Relaxed structures: C2/m Al2O3(100) on I4mm Pb2ZrTiO6(110) [perovskite (100)]

2 cells of Al2O3(100) on 1 of Pb2ZrTiO6(110), with [001] along [1-11]; the film is strained by +3.5% and −1.2% in the plane and −1.1% along its normal. The learned potential PET-MAD placed the film on the substrate, for up to three pairs of terminations. DFT then relaxed up to 6 Å on each side of the interface, with the rest of the substrate held and the rest of the film rigid, and the same atoms of each slab alone.

The strained slab of C2/m Al2O3(100) alone (32 Al and 48 O atoms), relaxed in r2SCAN+rVV10:
80
Lattice="5.7721 0 0 -0.1768 5.7694 0 0 0 34.56" pbc="T T F"
O 1.801 1.109 6.928
O 4.295 1.122 6.904
O 1.713 3.994 6.928
O 4.206 4.006 6.904
Al 3.008 2.558 7.163
Al 2.92 5.443 7.163
Al 0.157 1.112 7.689
Al 0.068 3.997 7.689
O 0.097 2.553 8.707
O 0.008 5.438 8.707
O 3.034 2.565 8.975
O 2.946 5.45 8.975
Al 3.039 1.122 9.95
Al 2.951 4.007 9.95
Al 0.195 2.548 10.58
Al 0.107 5.432 10.58
O 1.434 1.127 10.674
O 1.346 4.011 10.674
O 4.641 1.11 10.772
O 4.553 3.995 10.773
O 0.039 2.55 12.513
O -0.049 5.435 12.513
O 3.215 2.539 12.634
O 3.126 5.423 12.634
Al 4.467 1.119 12.686
Al 4.379 4.003 12.686
Al 1.615 2.54 13.4
Al 1.527 5.425 13.4
O 1.599 1.096 14.387
O 1.511 3.981 14.387
O 4.592 1.12 14.534
O 4.504 4.005 14.534
Al 4.489 2.561 15.521
Al 4.4 5.446 15.521
Al 1.724 1.098 16.236
Al 1.635 3.982 16.236
O 2.887 2.562 16.284
O 2.799 5.447 16.284
O 0.292 2.55 16.41
O 0.203 5.435 16.41
O 1.55 1.108 18.149
O 1.462 3.993 18.149
O 4.725 1.096 18.27
Al 0.117 2.561 18.322
O 4.637 3.981 18.27
Al 0.029 5.446 18.322
Al 3.126 1.098 19.036
Al 3.037 3.982 19.036
O 3.022 2.538 20.023
O 2.933 5.423 20.023
O 0.242 2.562 20.17
O 0.154 5.447 20.17
Al 0.227 1.119 21.157
Al 0.139 4.003 21.157
O 4.398 1.12 21.92
Al 3.146 2.54 21.872
O 4.309 4.004 21.92
Al 3.057 5.425 21.872
O 1.802 1.108 22.046
O 1.714 3.993 22.046
O 2.978 2.547 23.78
O 2.889 5.432 23.78
O 0.407 2.532 23.878
O 0.319 5.417 23.878
Al 1.647 1.113 23.98
Al 1.559 3.997 23.98
Al 4.576 2.536 24.609
Al 4.488 5.42 24.609
O 4.581 1.093 25.582
O 4.493 3.977 25.582
O 1.748 1.106 25.854
O 1.659 3.991 25.854
Al 1.687 2.548 26.872
Al 1.598 5.433 26.872
Al 4.607 1.101 27.396
Al 4.519 3.986 27.396
O 0.04 2.552 27.635
O -0.049 5.437 27.635
O 3.323 2.534 27.66
O 3.235 5.419 27.66

The interface (32 Al, 78 O, 10 Pb, 5 Ti and 5 Zr atoms), relaxed in r2SCAN+rVV10:
130
Lattice="5.7721 0 0 -0.1768 5.7694 0 0 0 56" pbc="T T F"
O 0.216 2.483 7.478
O 0.097 5.491 7.543
O 3.113 5.479 7.486
O 3.178 2.519 7.565
Zr 1.514 4.131 7.562
Ti 4.5 1.241 7.662
Pb 4.305 4.229 9.33
Pb 1.519 1.359 9.355
O 4.66 1.079 9.457
O 1.671 3.965 9.509
Zr 4.483 1.246 11.538
O 0.354 2.541 11.527
O 3.076 2.591 11.49
Ti 1.515 4.126 11.53
O 3.079 5.32 11.523
O 0.221 5.396 11.513
Pb 1.448 1.395 13.513
O 1.716 3.934 13.454
Pb 4.246 4.279 13.513
O 4.691 1.049 13.572
Ti 4.495 1.239 15.523
O 0.276 2.449 15.523
O 3.178 2.515 15.523
Zr 1.508 4.136 15.523
O 3.156 5.418 15.523
O 0.105 5.496 15.523
O 4.691 1.049 17.473
Pb 1.448 1.395 17.532
Pb 4.246 4.279 17.532
O 1.716 3.934 17.591
Zr 4.482 1.251 19.541
O 0.358 2.534 19.541
O 3.08 2.611 19.541
Ti 1.52 4.124 19.541
O 3.074 5.334 19.541
O 0.204 5.4 19.541
Pb 1.407 1.328 21.524
O 1.727 3.974 21.5
Pb 4.219 4.241 21.486
O 4.725 1.03 21.594
O 3.044 2.423 23.521
O 3.288 5.296 23.502
O 0.325 5.629 23.549
Ti 4.421 1.246 23.56
O 0.17 2.56 23.574
Zr 1.557 4.076 23.62
Pb 1.185 1.224 25.326
O 4.696 0.99 25.382
Pb 4.198 4.421 25.538
O 1.875 4.119 25.725
Al 1.85 4.053 27.717
O 0.653 2.569 27.775
O 3.204 2.607 27.76
O 0.579 5.542 27.786
O 3.151 5.517 27.754
Al 2.037 1.18 28.082
Al 4.811 2.607 28.581
Al 4.745 5.514 28.626
O 4.835 1.183 29.607
O 4.764 4.051 29.581
O 1.909 4.071 29.726
O 2.02 1.182 29.847
Al 1.929 2.663 30.765
Al 1.84 5.474 30.772
Al 4.949 1.172 31.464
O 0.333 2.639 31.53
Al 4.854 4.051 31.454
O 0.239 5.511 31.523
O 3.522 2.626 31.628
O 3.435 5.49 31.627
O 4.781 1.17 33.375
O 4.692 4.055 33.375
O 2.184 1.159 33.496
Al 3.348 2.623 33.548
O 2.096 4.043 33.496
Al 3.26 5.508 33.548
Al 0.584 1.16 34.262
Al 0.496 4.045 34.262
O 0.48 2.601 35.249
O 0.392 5.485 35.249
O 3.473 2.625 35.396
O 3.385 5.51 35.396
Al 3.458 1.181 36.383
Al 3.369 4.066 36.383
O 1.856 1.182 37.146
Al 0.604 2.602 37.098
O 1.768 4.067 37.146
Al 0.516 5.487 37.098
O 5.033 1.17 37.271
O 4.945 4.055 37.271
O 0.431 2.613 39.011
O 0.343 5.497 39.011
O 3.606 2.601 39.132
O 3.518 5.486 39.132
Al 4.859 1.181 39.184
Al 4.77 4.066 39.184
Al 2.007 2.603 39.898
Al 1.918 5.487 39.898
O 1.991 1.158 40.885
O 1.902 4.043 40.885
O 4.984 1.183 41.032
O 4.895 4.067 41.032
Al 4.88 2.623 42.019
Al 4.792 5.508 42.019
Al 2.115 1.16 42.734
Al 2.027 4.045 42.734
O 3.279 2.624 42.782
O 3.19 5.509 42.782
O 0.683 2.613 42.907
O 0.595 5.497 42.907
O 1.947 1.167 44.642
O 1.859 4.052 44.642
O 5.149 1.153 44.74
O 5.06 4.037 44.74
Al 0.528 2.617 44.842
Al 0.44 5.502 44.842
Al 3.545 1.156 45.471
Al 3.457 4.04 45.471
O 3.462 2.597 46.444
O 3.374 5.482 46.444
O 0.628 2.611 46.716
O 0.54 5.496 46.716
Al 0.656 1.168 47.734
Al 0.568 4.053 47.734
Al 3.488 2.606 48.258
Al 3.4 5.49 48.258
O 2.293 1.154 48.522
O 4.781 1.172 48.497
O 2.204 4.039 48.522
O 4.693 4.057 48.497
